Relaxed structures: In0.8125Al0.1875P/In0.875Al0.125As on InP(001)

Each layer is strained to the substrate's lattice, and an alloy is one quasirandom cell.

A superlattice of the two layers (Al8As24In40P24), relaxed in r2SCAN:
96
Lattice="8.3226 0 0 0 8.3226 0 0 0 35.6998" pbc="T T T"
Al 4.179 4.182 0.731
In 8.301 4.18 0.703
In 4.18 8.305 0.704
In 8.297 8.302 0.716
P 2.178 4.164 2.03
P 2.09 0.001 2.142
P 6.142 4.267 2.122
P 6.223 8.218 2.234
In 2.12 2.118 3.549
In 6.205 2.113 3.547
In 2.116 6.208 3.552
Al 6.206 6.208 3.552
P 0.001 2.087 4.949
P 8.22 6.227 4.862
P 4.265 6.137 4.98
P 4.163 2.183 5.069
Al 4.179 4.178 6.381
In 8.306 4.179 6.379
In 4.177 8.302 6.384
In 8.304 8.299 6.379
P 2.185 4.174 7.72
P 6.138 4.161 7.749
P 2.089 8.316 7.837
P 6.232 0.001 7.866
In 2.12 2.12 9.271
In 6.207 2.118 9.277
In 2.118 6.208 9.264
In 6.205 6.205 9.271
P 8.315 2.088 10.706
P 0 6.233 10.676
P 4.174 2.183 10.82
P 4.16 6.139 10.791
Al 4.177 4.18 12.154
In 8.301 4.178 12.159
In 4.178 8.306 12.164
In 8.298 8.304 12.167
P 2.186 4.164 13.467
P 2.089 0.001 13.597
P 6.132 4.265 13.556
P 6.224 8.22 13.684
In 2.124 2.125 14.992
In 6.201 2.121 14.989
In 2.119 6.2 14.993
Al 6.203 6.201 14.989
P 8.218 6.209 16.293
P 0.001 2.103 16.384
P 4.267 6.137 16.43
P 4.164 2.183 16.523
Al 4.182 4.179 17.835
In 8.304 4.18 17.844
In 4.179 8.3 17.844
In 8.302 8.297 17.779
As 2.182 4.175 19.287
As 6.14 4.161 19.319
As 6.261 0.001 19.395
As 2.061 8.314 19.363
In 2.093 2.103 20.917
In 6.232 2.102 20.928
In 2.091 6.224 20.915
In 6.231 6.222 20.922
As 4.17 2.08 22.521
As 8.316 2.09 22.504
As 0 6.233 22.479
As 4.161 6.244 22.496
In 4.184 4.178 24.078
In 8.3 4.176 24.077
In 4.182 8.308 24.082
In 8.298 8.307 24.081
As 2.088 0.001 25.626
As 2.08 4.162 25.606
As 6.242 4.263 25.698
As 6.229 8.221 25.718
In 2.102 2.093 27.18
In 6.225 2.092 27.173
In 2.098 6.231 27.184
Al 6.226 6.229 27.179
As 8.222 6.253 28.618
As 0.002 2.066 28.71
As 4.263 6.145 28.691
As 4.165 2.177 28.783
Al 4.179 4.181 30.201
In 8.31 4.183 30.217
In 4.177 8.302 30.21
In 8.306 8.298 30.259
As 2.189 4.174 31.657
As 6.136 4.162 31.681
As 6.218 0.001 31.821
As 2.104 8.318 31.794
In 2.128 2.126 33.323
In 6.2 2.125 33.326
In 2.127 6.202 33.312
In 6.197 6.199 33.319
As 0.001 6.235 34.817
As 8.316 2.087 34.85
As 4.161 6.13 34.948
As 4.176 2.193 34.979
